Relaxed structures from a DFT study of Ti on Al's site in In3AlAs4 (P-43m)

They can include metastable forms and reference structures, such as a clean host or a free molecule. Learned potentials proposed many of the starting structures, and made any amorphous part.

A periodic cell (Al5As24In18Ti, charge +1), relaxed in r2SCAN+rVV10:
48
Lattice="-5.9727 -5.9727 5.9727 -5.9727 5.9727 5.9727 -5.9727 0 -11.9455" pbc="T T T"
In -8.971 0.014 -8.944
As -10.514 -1.435 -7.4
As -7.396 1.431 -7.407
In -8.939 -2.973 -5.979
Al -5.975 -0.001 -5.969
In -8.953 2.977 -5.965
As -10.52 -4.536 -4.534
As -7.395 -1.43 -4.534
As -10.516 1.43 -4.546
As -4.554 1.44 -4.548
In -11.953 -2.957 -2.964
In -14.912 0.01 -3.005
In -8.954 0.006 -2.991
In -3.014 -0.006 -3.005
In -11.926 2.976 -2.971
In -5.987 2.992 -2.995
As -10.5 -1.419 -1.424
As -4.544 -1.424 -1.422
As -13.379 1.427 -1.428
As -7.404 1.434 -1.436
As -10.514 4.552 -1.429
In -8.96 -2.994 0
Al -11.937 0.005 0.001
Al -5.983 0.005 -0.002
In -8.962 2.981 -0.004
As -13.379 -1.421 1.419
As -7.417 -1.422 1.424
As -10.511 1.431 1.433
As -4.543 1.428 1.428
As -7.411 4.552 1.425
In -5.963 -2.958 2.962
In -14.912 -0.006 3.003
In -8.963 0.002 2.989
In -11.935 2.985 2.987
In -5.999 2.981 2.967
As -7.396 -4.54 4.531
As -10.525 -1.43 4.534
As -13.368 1.438 4.546
As -7.401 1.429 4.541
As -4.562 4.558 4.55
Ti -5.977 -5.958 5.978
In -8.98 -2.976 5.974
Al -11.945 -0.002 5.97
Al -5.971 0.002 5.97
In -8.972 2.97 5.959
As -7.402 -1.435 7.394
As -10.522 1.424 7.412
As -7.393 4.546 7.395

A periodic cell (Al5As24In18Ti, charge -1, atomic moments summing to 1.6 μB), relaxed in r2SCAN+rVV10:
48
Lattice="-5.9727 -5.9727 5.9727 -5.9727 5.9727 5.9727 -5.9727 0 -11.9455" pbc="T T T"
As -7.383 1.416 -7.432
As -10.475 4.5 -7.44
In -8.949 -2.969 -5.952
Al -5.961 0.004 -5.998
In -8.942 2.961 -6.012
As -4.554 1.442 -4.565
As -10.473 -4.499 -4.503
As -7.381 -1.405 -4.546
As -10.515 1.439 -4.545
In -11.914 -2.963 -2.982
In -5.972 -2.973 -2.981
In -14.916 -0.028 -2.993
In -8.963 0.007 -2.997
In -2.999 0.028 -3.001
In -11.975 2.969 -2.973
As -10.517 -1.397 -1.409
As -4.531 -1.433 -1.433
As -13.385 1.417 -1.408
As -7.399 1.436 -1.443
As -10.506 4.536 -1.44
In -8.961 -2.972 -0.003
Al -11.959 0.006 0.026
Al -5.963 0.007 -0.025
Ti -0.005 0.004 0.002
In -8.961 2.983 -0.002
As -13.388 -1.435 1.433
As -7.403 -1.399 1.407
As -10.519 1.436 1.442
As -4.533 1.417 1.408
As -7.415 4.533 1.438
In -11.946 -2.974 2.979
In -6.002 -2.963 2.977
In -14.92 0.028 2.997
In -8.954 0.007 2.993
In -3.003 -0.03 2.992
In -5.942 2.971 2.971
As -7.446 -4.497 4.498
As -10.539 -1.401 4.544
As -7.402 1.438 4.542
As -4.558 -1.429 4.557
As -13.366 1.442 4.561
In -8.972 -2.97 5.944
Al -11.963 0.003 5.997
Al -5.976 0.006 5.974
In -8.979 2.958 6.007
As -7.393 -1.432 7.388
As -10.537 1.413 7.429
As -7.45 4.491 7.443

A periodic cell (Al5As24In18Ti, charge -3, atomic moments summing to 1.6 μB), relaxed in r2SCAN+rVV10:
48
Lattice="-5.9727 -5.9727 5.9727 -5.9727 5.9727 5.9727 -5.9727 0 -11.9455" pbc="T T T"
As -7.346 1.421 -7.447
In -8.926 2.994 -6.077
In -8.975 -2.977 -5.952
Al -5.945 0.015 -5.982
Al -11.954 -0.005 -5.945
Ti -12.091 5.748 -5.802
As -10.51 -4.624 -4.623
As -13.35 -1.468 -4.561
As -7.386 -1.386 -4.562
As -10.499 1.468 -4.571
As -4.522 1.482 -4.579
In -11.83 -3.017 -3.05
In -5.962 -2.935 -2.995
In -14.891 -0.039 -2.993
In -8.967 0.026 -3.009
In -2.979 0.067 -2.98
In -11.94 2.991 -2.971
As -7.387 1.447 -1.451
As -16.47 -1.375 -1.411
As -10.539 -1.37 -1.428
As -4.549 -1.4 -1.42
As -13.357 1.433 -1.402
As -10.491 4.561 -1.433
In -8.943 -2.905 -0.043
Al -11.964 0.006 0.027
Al -5.988 0.011 -0.009
In -8.966 2.979 -0.001
As -13.377 -1.449 1.427
As -7.388 -1.406 1.419
As -10.526 1.431 1.443
As -4.563 1.467 1.381
As -7.434 4.542 1.432
As -1.684 -1.596 1.612
In -6.004 -3.012 3.014
In -11.915 -2.947 2.983
In -14.917 0.041 2.952
In -8.92 0.045 2.982
In -3.062 0.069 3.015
In -5.899 3.042 2.99
As -10.503 -1.377 4.537
As -13.369 1.458 4.538
As -7.372 1.469 4.549
As -7.332 -4.632 4.583
As -4.575 -1.413 4.57
In -8.913 -3.012 5.88
Al -11.977 0.001 5.976
In -9.047 2.914 5.961
As -10.555 1.373 7.426

A periodic cell (Al5As24In18Ti, charge -3, atomic moments summing to 2.4 μB), relaxed in r2SCAN+rVV10:
48
Lattice="-5.9727 -5.9727 5.9727 -5.9727 5.9727 5.9727 -5.9727 0 -11.9455" pbc="T T T"
As -7.397 1.395 -7.459
As -10.55 -1.464 -7.361
Al -5.963 0.022 -6.016
In -8.922 2.978 -6.038
In -8.958 -3.001 -5.915
As -13.331 -1.469 -4.578
As -7.389 -1.37 -4.553
As -10.529 1.475 -4.561
As -4.551 1.453 -4.592
As -10.496 -4.575 -4.536
In -11.876 -3 -2.994
In -5.992 -2.954 -2.987
In -14.88 -0.078 -2.995
In -2.999 0.03 -3.005
In -8.977 0.054 -3.006
In -11.997 2.992 -2.966
As -16.445 -1.445 -1.456
As -10.516 -1.376 -1.417
As -4.545 -1.428 -1.43
As -13.383 1.407 -1.403
As -7.38 1.444 -1.449
As -10.499 4.539 -1.441
In -8.955 -2.933 0
Al -11.961 0.005 0.022
Al -5.962 0.013 -0.02
In -8.966 2.964 -0.01
As -13.375 -1.439 1.429
As -7.4 -1.369 1.414
As -10.541 1.443 1.444
As -4.54 1.417 1.408
As -7.418 4.526 1.424
As -1.505 -1.474 1.474
In -11.921 -2.966 2.975
In -6.028 -2.983 2.985
In -3.041 -0.067 2.997
In -14.9 0.045 2.997
In -8.943 0.05 2.997
In -5.928 2.999 2.978
As -7.422 -4.558 4.519
As -10.529 -1.375 4.546
As -13.356 1.466 4.59
As -7.399 1.469 4.562
In -8.957 -2.989 5.917
Al -11.953 0.015 6.011
Al -5.977 -0.007 5.971
In -9.014 2.97 6.028
Ti -6 5.918 5.982
As -10.524 1.389 7.461

A periodic cell (Al5As24In18Ti, charge -2, atomic moments summing to 2 μB), relaxed in r2SCAN+rVV10:
48
Lattice="-5.9727 -5.9727 5.9727 -5.9727 5.9727 5.9727 -5.9727 0 -11.9455" pbc="T T T"
As -7.37 1.41 -7.446
Al -5.947 0.015 -5.993
In -8.928 2.964 -6.037
In -8.959 -2.973 -5.93
Ti -11.98 5.853 -5.92
As -10.498 -4.556 -4.561
As -10.518 1.456 -4.555
As -4.534 1.462 -4.569
As -7.378 -1.381 -4.547
In -11.882 -2.991 -3.017
In -5.972 -2.949 -2.981
In -14.897 -0.034 -3.003
In -8.97 0.024 -3
In -2.987 0.051 -2.982
In -11.981 2.967 -2.959
As -16.431 -1.452 -1.469
As -10.529 -1.383 -1.417
As -4.537 -1.419 -1.422
As -13.389 1.419 -1.396
As -7.395 1.446 -1.448
As -10.499 4.545 -1.444
In -8.955 -2.931 -0.013
Al -11.957 0.014 0.025
Al -5.971 0.017 -0.021
In -8.961 2.988 -0.003
As -13.382 -1.435 1.423
As -7.393 -1.388 1.411
As -10.524 1.444 1.444
As -4.539 1.437 1.394
As -7.423 4.54 1.44
As -1.547 -1.517 1.522
In -11.938 -2.96 2.975
In -6.023 -2.989 3.005
In -14.924 0.04 2.973
In -8.949 0.021 2.988
In -3.035 -0.007 2.998
In -5.928 2.991 2.975
As -10.533 -1.389 4.542
As -7.398 1.451 4.545
As -7.386 -4.571 4.553
As -4.564 -1.437 4.566
As -13.374 1.455 4.554
In -8.942 -2.987 5.907
Al -11.972 0.006 5.991
Al -5.975 -0.003 5.974
In -9.008 2.943 6.007
As -7.378 -1.448 7.373
As -10.55 1.4 7.44

A periodic cell (Al5As24In18Ti, atomic moments summing to 0.8 μB), relaxed in r2SCAN+rVV10:
48
Lattice="-5.9727 -5.9727 5.9727 -5.9727 5.9727 5.9727 -5.9727 0 -11.9455" pbc="T T T"
As -7.385 1.42 -7.42
In -8.938 -2.962 -5.97
Al -5.963 0.006 -5.979
In -8.946 2.958 -5.985
As -10.494 -4.491 -4.517
As -7.387 -1.411 -4.542
As -10.511 1.425 -4.54
As -4.545 1.442 -4.547
In -11.937 -2.952 -2.968
In -5.969 -2.976 -2.987
In -8.954 0.003 -2.985
In -2.997 0.004 -2.995
In -11.946 2.96 -2.968
As -10.511 -1.405 -1.411
As -4.537 -1.431 -1.426
As -13.386 1.418 -1.416
As -7.4 1.441 -1.437
As -10.514 4.543 -1.434
In -8.959 -2.982 -0.002
Al -11.95 0.007 0.016
Al -5.971 0.008 -0.016
In -8.96 2.988 -0.002
As -13.384 -1.433 1.426
As -7.407 -1.408 1.409
As -10.518 1.439 1.434
As -4.533 1.421 1.414
As -7.408 4.542 1.433
In -11.949 -2.975 2.982
In -5.979 -2.953 2.964
In -14.924 0.003 2.993
In -8.964 0.002 2.982
In -2.99 -0.009 2.986
In -5.971 2.964 2.966
As -7.424 -4.492 4.513
As -10.534 -1.408 4.539
As -4.544 -1.426 4.546
As -13.374 1.442 4.543
As -7.406 1.424 4.536
As -4.538 4.499 4.531
Ti -5.98 -5.959 5.978
In -8.981 -2.962 5.962
Al -11.96 0.005 5.979
Al -5.974 0.004 5.973
In -8.977 2.953 5.978
As -7.405 -1.426 7.398
As -10.535 1.417 7.419
As -7.417 4.489 7.418
In -8.957 -0.01 8.957

A periodic cell (Al11As48In36Ti, charge +1), relaxed in r2SCAN+rVV10:
96
Lattice="5.9727 11.9455 5.9727 5.9727 5.9727 -11.9455 -5.9727 11.9455 -5.9727" pbc="T T T"
In 0.015 14.914 -14.911
As 1.426 16.494 -13.369
In 2.968 8.982 -11.93
Al 0.003 11.95 -11.94
In 2.99 14.933 -11.941
Al 0.001 17.92 -11.937
In 2.984 20.904 -11.939
As 4.547 10.524 -10.518
As 1.428 13.378 -10.516
As -1.428 16.494 -10.515
As 4.543 16.494 -10.514
As 1.427 19.349 -10.514
As 4.544 22.463 -10.517
In 0.004 8.966 -8.956
In -2.966 11.965 -8.979
In 2.985 11.954 -8.956
In 0.002 14.939 -8.959
In 5.968 14.932 -8.962
In 2.982 17.92 -8.958
In 5.964 20.904 -8.958
In 2.984 23.887 -8.961
In 2.966 5.992 -8.938
In 5.958 8.981 -8.938
As 4.546 7.401 -7.396
As 1.431 10.521 -7.4
As 7.409 10.523 -7.396
As -1.425 13.374 -7.398
As 4.545 13.378 -7.401
As 1.428 16.492 -7.399
As 7.397 16.494 -7.399
As 4.54 19.347 -7.401
As 1.425 22.463 -7.404
As 7.395 22.468 -7.409
As 4.537 25.314 -7.398
In 2.99 2.994 -5.969
Al 0.004 5.978 -5.97
In -2.966 8.942 -5.957
In 2.986 8.966 -5.969
Al 0.008 11.947 -5.971
Al 5.968 11.946 -5.975
In 2.984 14.932 -5.975
In 8.939 14.914 -5.988
In -2.967 14.953 -5.986
Al -0.003 17.919 -5.977
Al 5.964 17.918 -5.974
In 2.982 20.906 -5.981
As 4.547 22.456 -4.551
As 1.428 7.405 -4.543
As -1.424 10.522 -4.547
As 4.546 10.52 -4.545
As -4.546 13.375 -4.544
As 1.43 13.376 -4.545
As 7.395 13.371 -4.539
As -1.424 16.496 -4.536
As 4.542 16.491 -4.548
As 10.514 16.491 -4.543
As 1.432 19.344 -4.549
As 7.397 19.346 -4.548
In 0.015 3.01 -3.006
In -2.982 5.979 -2.982
In 2.989 5.981 -2.987
In 0.003 8.961 -2.982
In 5.97 8.96 -2.988
In -2.966 11.933 -2.965
In 2.986 11.947 -2.99
In 0.005 14.931 -2.988
In 5.964 14.934 -2.991
In 2.984 17.914 -2.989
In -0.017 20.887 -3.007
As 1.426 4.55 -1.425
As -1.427 7.405 -1.426
As 4.544 7.405 -1.427
As 1.43 10.521 -1.43
As -1.423 13.383 -1.422
As 4.543 13.374 -1.432
As 1.428 16.49 -1.429
As 7.394 16.483 -1.425
As -1.426 19.345 -1.425
As 4.547 19.343 -1.436
As 1.43 22.464 -1.43
Ti -0.001 0.001 -0.001
Al 0.001 5.981 0.001
In 2.982 8.959 -0.004
Al -0.001 11.938 0
Al 5.972 11.946 -0.009
In 2.987 14.93 -0.009
Al 0 17.909 -0.001
As 1.427 7.406 1.429
As 4.546 10.522 1.423
As 1.422 13.383 1.423
As 7.397 13.373 1.424
As 4.536 16.495 1.422
As 1.425 19.343 1.425
In 2.982 5.978 2.982
In 2.965 11.931 2.964
As 4.543 13.376 4.543

A periodic cell (Al11As48In36Ti, charge -1, atomic moments summing to 1.5 μB), relaxed in r2SCAN+rVV10:
96
Lattice="5.9727 11.9455 5.9727 5.9727 5.9727 -11.9455 -5.9727 11.9455 -5.9727" pbc="T T T"
As 1.428 16.489 -13.383
In 2.981 14.932 -11.956
Al -0.003 17.913 -11.956
Al 0.004 11.943 -11.945
In 2.987 20.91 -11.945
Ti 5.973 29.856 -11.943
As 4.545 10.506 -10.518
As 1.432 13.372 -10.519
As -1.429 16.488 -10.519
As 4.546 16.48 -10.521
As 1.426 19.344 -10.523
As 4.545 22.469 -10.517
In 2.989 11.935 -8.966
In -0.009 14.919 -8.962
In 5.98 14.93 -8.952
In 2.991 17.917 -8.967
In 5.974 20.907 -8.962
In 2.983 23.89 -8.952
In 6.001 8.972 -8.944
In 5.941 26.863 -8.945
As 4.543 7.398 -7.41
As 1.426 10.514 -7.402
As 7.4 10.541 -7.378
As -1.438 13.372 -7.402
As 4.54 13.369 -7.402
As 1.433 16.479 -7.416
As 7.41 16.485 -7.401
As 4.551 19.341 -7.405
As 1.425 22.458 -7.395
As 7.388 22.481 -7.409
As 4.537 25.302 -7.378
Al -0.001 5.97 -5.968
In 2.983 8.945 -5.981
Al -0.01 11.94 -5.976
Al 5.955 11.942 -5.956
In 2.987 14.929 -5.973
Al 0.016 17.915 -5.99
Al 5.986 17.913 -5.974
In 2.998 20.905 -5.975
In 8.948 20.914 -6.003
In -2.971 14.944 -5.944
In 8.943 14.913 -5.941
As 1.442 19.329 -4.57
As 4.569 22.455 -4.558
As 1.426 7.399 -4.54
As -1.437 10.516 -4.545
As 4.529 10.506 -4.541
As -4.505 13.419 -4.503
As 1.422 13.371 -4.546
As 7.374 13.355 -4.529
As 10.471 16.442 -4.5
As -1.405 16.515 -4.546
As 4.55 16.486 -4.548
As 7.414 19.342 -4.547
In 2.979 5.963 -2.983
In -0.011 8.96 -2.992
In 5.972 8.956 -2.987
In 2.978 11.944 -2.981
In -2.979 11.974 -2.979
In 0 14.937 -2.986
In 5.969 14.932 -2.974
In -2.979 17.925 -2.979
In 2.993 17.918 -2.989
In 8.945 17.885 -2.973
In 0.032 20.887 -3.001
In 5.983 20.894 -2.994
In 2.998 23.858 -2.998
As 1.472 22.415 -1.472
As 1.428 4.533 -1.428
As -1.428 7.396 -1.428
As 4.543 7.396 -1.432
As 1.425 10.507 -1.426
As -1.414 13.378 -1.414
As 4.54 13.367 -1.421
As 1.429 16.496 -1.427
As 7.386 16.482 -1.402
As 4.567 19.33 -1.436
As -1.427 19.356 -1.427
Al -0.001 5.959 -0.001
In 2.993 8.957 0.008
Al 0 11.939 0
Al 5.972 11.941 0.014
In 2.984 14.933 0.002
In 8.951 14.921 0.01
Al 0.001 17.929 0.001
In 3 20.89 -0.031
As 1.426 7.394 1.427
As 4.544 10.513 1.438
As 1.412 13.374 1.413
As 7.398 13.369 1.442
As 4.535 16.508 1.416
As 1.427 19.359 1.428
In 2.978 11.972 2.979
In 5.942 14.941 2.976
In 2.978 17.926 2.979
As 4.505 13.413 4.506

A periodic cell (Al11As48In36Ti, atomic moments summing to 0.8 μB), relaxed in r2SCAN+rVV10:
96
Lattice="5.9727 11.9455 5.9727 5.9727 5.9727 -11.9455 -5.9727 11.9455 -5.9727" pbc="T T T"
As 1.445 19.369 -16.452
In -0.003 14.912 -14.911
As 1.429 16.49 -13.373
As 4.545 25.32 -13.37
Al 0.006 11.942 -11.945
In 2.985 14.93 -11.948
Al -0.002 17.916 -11.948
In 2.984 20.903 -11.943
Ti 5.971 29.855 -11.945
As 4.545 10.517 -10.52
As 1.426 13.375 -10.518
As 7.4 13.373 -10.516
As -1.429 16.492 -10.517
As 4.545 16.486 -10.52
As 1.426 19.344 -10.518
As 7.39 19.349 -10.526
As 4.541 22.464 -10.516
In 0.004 8.96 -8.962
In 2.984 11.945 -8.963
In 8.959 11.949 -8.956
In -0.002 14.933 -8.96
In 5.97 14.928 -8.958
In 2.987 17.917 -8.964
In 8.942 17.922 -8.973
In 5.967 20.902 -8.96
In 2.984 23.886 -8.954
In 5.974 8.976 -8.941
As 4.541 7.399 -7.402
As 1.428 10.518 -7.402
As 7.403 10.529 -7.387
As -1.427 13.374 -7.402
As 4.541 13.369 -7.401
As 1.43 16.489 -7.406
As 7.397 16.486 -7.402
As 4.544 19.341 -7.403
As 1.424 22.458 -7.397
As 7.398 22.466 -7.41
As 4.538 25.306 -7.386
In 2.984 2.983 -5.964
Al -0.003 5.974 -5.969
In -2.975 8.948 -5.975
In 2.983 8.955 -5.975
Al 0 11.944 -5.973
Al 5.966 11.946 -5.966
In -2.976 14.94 -5.969
In 2.984 14.929 -5.976
In 8.945 14.918 -5.969
Al 0.002 17.914 -5.981
Al 5.973 17.914 -5.973
In 2.991 20.904 -5.976
In 8.949 20.913 -5.975
As 1.435 19.334 -4.56
As 4.558 22.458 -4.555
As 1.428 7.397 -4.544
As -1.425 10.516 -4.544
As 4.54 10.514 -4.547
As 1.427 13.372 -4.544
As 7.391 13.368 -4.534
As -1.422 16.497 -4.541
As 4.545 16.484 -4.547
As 10.494 16.461 -4.502
As 7.401 19.343 -4.545
In -0.003 3.003 -3.001
In -2.988 5.978 -2.989
In 2.986 5.971 -2.984
In 0.001 8.956 -2.987
In 5.972 8.958 -2.989
In 2.982 11.941 -2.987
In -2.972 11.95 -2.973
In 0.003 14.932 -2.986
In 5.966 14.931 -2.98
In 2.988 17.915 -2.99
In 8.94 17.909 -2.968
In 0.001 20.883 -3.007
In 3.004 23.883 -3.001
As 1.448 22.434 -1.47
As 1.428 4.543 -1.424
As -1.428 7.4 -1.428
As 4.545 7.401 -1.429
As 1.427 10.513 -1.426
As -1.42 13.377 -1.419
As 4.54 13.366 -1.427
As 1.432 16.491 -1.429
As 7.388 16.483 -1.411
As 4.551 19.341 -1.434
Al 0 5.973 0.001
In 2.987 8.956 0.002
Al 0 11.94 0
Al 5.972 11.942 0.004
In 2.986 14.929 -0.002
Al -0.001 17.914 0
As 4.541 10.516 1.429
As 7.4 13.368 1.433
As 4.535 16.499 1.42
As 1.425 19.348 1.424
As 4.526 13.394 4.507

A periodic cell (Al5As24In18Ti, charge +1), relaxed in HSE06:
48
Lattice="-5.9727 -5.9727 5.9727 -5.9727 5.9727 5.9727 -5.9727 0 -11.9455" pbc="T T T"
As -10.514 -1.432 -7.4
As -7.402 1.434 -7.405
In -8.936 -2.97 -5.989
Al -5.974 0.003 -5.965
In -8.949 2.974 -5.951
As -10.511 -4.531 -4.531
As -7.401 -1.43 -4.537
As -10.512 1.426 -4.54
As -4.546 1.443 -4.543
In -11.962 -2.959 -2.966
In -8.951 0.001 -2.986
In -3.014 -0.019 -3.008
In -11.913 2.976 -2.97
In -5.98 2.991 -2.989
As -10.505 -1.425 -1.43
As -4.55 -1.425 -1.425
As -13.376 1.431 -1.435
As -7.405 1.438 -1.436
As -10.513 4.551 -1.423
In -8.959 -2.991 -0.003
Al -11.936 0.006 0
Al -5.986 0.005 0
In -8.96 2.981 -0.003
As -13.372 -1.424 1.423
As -7.414 -1.429 1.429
As -10.513 1.437 1.433
As -4.546 1.432 1.432
As -7.409 4.55 1.422
In -5.955 -2.96 2.963
In -14.908 -0.018 3.006
In -8.966 0 2.983
In -3.003 0.02 3.003
In -11.94 2.988 2.984
In -6.006 2.978 2.965
As -7.408 -4.533 4.529
As -10.519 -1.428 4.535
As -13.372 1.441 4.54
As -7.405 1.426 4.537
As -4.552 4.546 4.543
In -8.974 2.97 5.946
Ti -5.978 -5.962 5.978
In -8.984 -2.971 5.985
Al -11.947 0.002 5.966
Al -5.973 0.006 5.971
As -7.405 -1.431 7.397
As -10.518 1.431 7.406
As -7.403 4.538 7.404
In -8.942 0.018 8.938

A periodic cell (Al5As24In18Ti, charge -1, net moment 2 μB), relaxed in HSE06:
48
Lattice="-5.9727 -5.9727 5.9727 -5.9727 5.9727 5.9727 -5.9727 0 -11.9455" pbc="T T T"
As -10.462 4.481 -7.455
As -7.383 1.412 -7.436
Al -5.958 0.004 -6
In -8.939 2.956 -6.015
In -8.943 -2.965 -5.947
As -4.555 1.446 -4.566
As -10.455 -4.479 -4.484
As -7.378 -1.402 -4.544
As -10.515 1.442 -4.542
In -11.913 -2.959 -2.975
In -5.971 -2.973 -2.981
In -14.914 -0.036 -2.996
In -8.964 0.007 -2.998
In -3.002 0.03 -3.006
In -11.98 2.963 -2.967
As -10.516 -1.393 -1.407
As -4.526 -1.436 -1.436
As -13.391 1.413 -1.406
As -7.404 1.44 -1.445
As -10.505 4.532 -1.446
In -8.961 -2.97 -0.003
Al -11.96 0.007 0.031
Al -5.962 0.008 -0.03
In -8.96 2.987 -0.003
As -13.395 -1.438 1.435
As -7.406 -1.395 1.404
As -10.514 1.439 1.443
As -4.528 1.413 1.404
As -7.415 4.53 1.443
In -11.947 -2.973 2.978
In -6.004 -2.958 2.971
In -14.917 0.031 3.001
In -8.954 0.007 2.995
In -3.006 -0.036 2.994
In -5.937 2.965 2.966
As -7.463 -4.479 4.479
As -10.541 -1.401 4.542
As -7.404 1.443 4.54
As -4.558 -1.434 4.558
As -13.365 1.446 4.563
In -8.975 -2.965 5.942
Ti -5.978 -5.967 5.975
Al -11.964 0.004 5.999
Al -5.975 0.007 5.973
In -8.983 2.954 6.009
As -7.39 -1.435 7.387
As -10.537 1.411 7.434
As -7.464 4.474 7.458

A periodic cell (Al5As24In18Ti, net moment 1 μB), relaxed in HSE06:
48
Lattice="-5.9727 -5.9727 5.9727 -5.9727 5.9727 5.9727 -5.9727 0 -11.9455" pbc="T T T"
As -7.387 1.422 -7.422
In -8.936 -2.956 -5.972
Al -5.962 0.006 -5.98
In -8.94 2.957 -5.98
As -10.483 -4.478 -4.51
As -7.388 -1.412 -4.537
As -10.51 1.427 -4.539
As -4.543 1.445 -4.547
In -11.938 -2.95 -2.966
In -5.968 -2.976 -2.986
In -8.953 0.006 -2.985
In -2.997 0.006 -2.997
In -11.943 2.959 -2.966
As -10.507 -1.407 -1.415
As -4.535 -1.43 -1.429
As -13.388 1.421 -1.419
As -7.401 1.443 -1.437
As -10.511 4.543 -1.434
In -8.959 -2.98 -0.003
Al -11.95 0.01 0.012
Al -5.97 0.01 -0.014
In -8.959 2.989 -0.002
As -13.382 -1.431 1.427
As -7.409 -1.409 1.411
As -10.516 1.442 1.435
As -4.53 1.424 1.416
As -7.409 4.542 1.433
In -11.949 -2.976 2.981
In -5.977 -2.95 2.962
In -14.922 0.005 2.992
In -8.963 0.005 2.981
In -2.988 -0.01 2.985
In -5.971 2.965 2.965
As -7.433 -4.478 4.506
As -10.532 -1.409 4.534
As -4.542 -1.424 4.543
As -13.376 1.444 4.541
As -7.406 1.428 4.533
As -4.526 4.488 4.526
Ti -5.981 -5.958 5.98
In -8.983 -2.957 5.964
Al -11.959 0.006 5.977
Al -5.975 0.006 5.973
In -8.979 2.953 5.974
As -7.406 -1.426 7.401
As -10.532 1.42 7.418
As -7.425 4.476 7.425
In -8.958 -0.01 8.956

A periodic cell (Al5As24In18Ti, charge -3, net moment 4 μB), relaxed in HSE06:
48
Lattice="-5.9727 -5.9727 5.9727 -5.9727 5.9727 5.9727 -5.9727 0 -11.9455" pbc="T T T"
As -7.397 1.395 -7.46
As -10.544 -1.462 -7.362
Al -5.964 0.023 -6.01
In -8.918 2.971 -6.031
In -8.955 -2.993 -5.916
As -13.337 -1.468 -4.573
As -10.529 1.473 -4.562
As -4.55 1.455 -4.584
As -10.479 -4.552 -4.515
As -7.39 -1.372 -4.547
In -11.882 -2.992 -2.987
In -5.99 -2.958 -2.991
In -14.884 -0.072 -2.996
In -8.98 0.05 -3.006
In -3.005 0.028 -3.002
In -11.986 2.987 -2.962
As -16.43 -1.47 -1.472
As -7.388 1.444 -1.45
As -10.516 -1.38 -1.414
As -4.546 -1.434 -1.428
As -13.385 1.414 -1.404
As -10.499 4.542 -1.441
In -8.956 -2.938 -0.001
Al -11.959 0.01 0.022
Al -5.964 0.015 -0.018
In -8.966 2.965 -0.009
As -13.374 -1.441 1.428
As -7.401 -1.375 1.413
As -10.532 1.443 1.449
As -4.536 1.425 1.405
As -7.421 4.531 1.426
As -1.515 -1.495 1.49
In -11.926 -2.969 2.978
In -6.018 -2.973 2.98
In -3.04 -0.064 2.993
In -14.898 0.04 2.997
In -8.939 0.044 2.998
In -5.936 2.995 2.971
As -7.435 -4.533 4.5
As -10.531 -1.378 4.54
As -13.359 1.465 4.582
As -7.397 1.468 4.56
In -8.958 -2.978 5.914
Al -11.953 0.015 6.005
Al -5.978 -0.013 5.973
In -9.012 2.964 6.022
Ti -5.997 5.914 5.983
As -10.526 1.391 7.457

A periodic cell (Al5As24In18Ti, charge -2, net moment 3 μB), relaxed in HSE06:
48
Lattice="-5.9727 -5.9727 5.9727 -5.9727 5.9727 5.9727 -5.9727 0 -11.9455" pbc="T T T"
As -7.369 1.411 -7.445
Al -5.946 0.013 -5.991
In -8.928 2.958 -6.034
In -8.965 -2.973 -5.932
Ti -11.973 5.871 -5.933
As -10.518 1.458 -4.55
As -4.535 1.469 -4.568
As -10.479 -4.541 -4.531
As -7.382 -1.386 -4.549
In -11.884 -2.985 -3.01
In -5.969 -2.945 -2.985
In -14.903 -0.026 -2.999
In -8.971 0.018 -3
In -2.998 0.041 -2.99
In -11.987 2.965 -2.959
As -16.42 -1.474 -1.485
As -7.399 1.446 -1.453
As -10.528 -1.385 -1.415
As -4.533 -1.426 -1.419
As -13.39 1.42 -1.391
As -10.504 4.539 -1.446
In -8.951 -2.927 -0.013
Al -11.954 0.012 0.029
Al -5.973 0.015 -0.025
In -8.961 2.99 -0.004
As -13.385 -1.438 1.422
As -7.39 -1.39 1.413
As -10.519 1.447 1.446
As -4.536 1.432 1.394
As -7.422 4.536 1.442
As -1.543 -1.52 1.521
In -11.941 -2.954 2.978
In -6.017 -2.986 3
In -14.917 0.03 2.983
In -8.945 0.021 2.988
In -3.025 -0.009 2.995
In -5.928 2.982 2.97
As -7.416 -4.547 4.524
As -10.529 -1.39 4.539
As -7.399 1.453 4.547
As -4.562 -1.434 4.562
As -13.373 1.461 4.551
In -8.947 -2.984 5.914
Al -11.975 0.005 5.986
Al -5.977 -0.005 5.979
In -9.005 2.94 6.014
As -7.385 -1.448 7.382
As -10.554 1.398 7.437

A periodic cell (Al5As24In18Ti, charge +1), relaxed in DD-RSH-CAM:
48
Lattice="-5.9727 -5.9727 5.9727 -5.9727 5.9727 5.9727 -5.9727 0 -11.9455" pbc="T T T"
As -10.516 -1.43 -7.397
As -7.399 1.431 -7.402
In -8.936 -2.971 -5.989
Al -5.975 0.003 -5.965
In -8.95 2.974 -5.952
As -10.515 -4.535 -4.535
As -7.398 -1.428 -4.54
As -10.515 1.423 -4.543
As -4.549 1.44 -4.545
In -11.962 -2.959 -2.966
In -8.952 0.001 -2.986
In -3.013 -0.019 -3.007
In -11.913 2.977 -2.97
In -5.981 2.991 -2.989
As -10.507 -1.423 -1.427
As -4.552 -1.421 -1.421
As -13.373 1.428 -1.432
As -7.402 1.435 -1.433
As -10.517 4.554 -1.42
In -8.959 -2.992 -0.003
Al -11.935 0.006 -0.001
Al -5.986 0.006 0
In -8.96 2.981 -0.003
As -13.37 -1.421 1.419
As -7.412 -1.426 1.426
As -10.516 1.434 1.431
As -4.549 1.429 1.429
As -7.406 4.553 1.419
In -5.955 -2.961 2.964
In -14.909 -0.019 3.005
In -8.966 0 2.983
In -3.003 0.02 3.003
In -11.939 2.989 2.985
In -6.006 2.979 2.966
As -7.404 -4.537 4.533
As -10.522 -1.426 4.538
As -13.369 1.439 4.542
As -7.402 1.424 4.54
As -4.555 4.55 4.547
In -8.973 2.97 5.946
Ti -5.978 -5.961 5.978
In -8.984 -2.972 5.985
Al -11.947 0.002 5.965
Al -5.973 0.006 5.971
As -7.403 -1.428 7.394
As -10.521 1.428 7.403
As -7.4 4.542 7.4
In -8.942 0.017 8.938
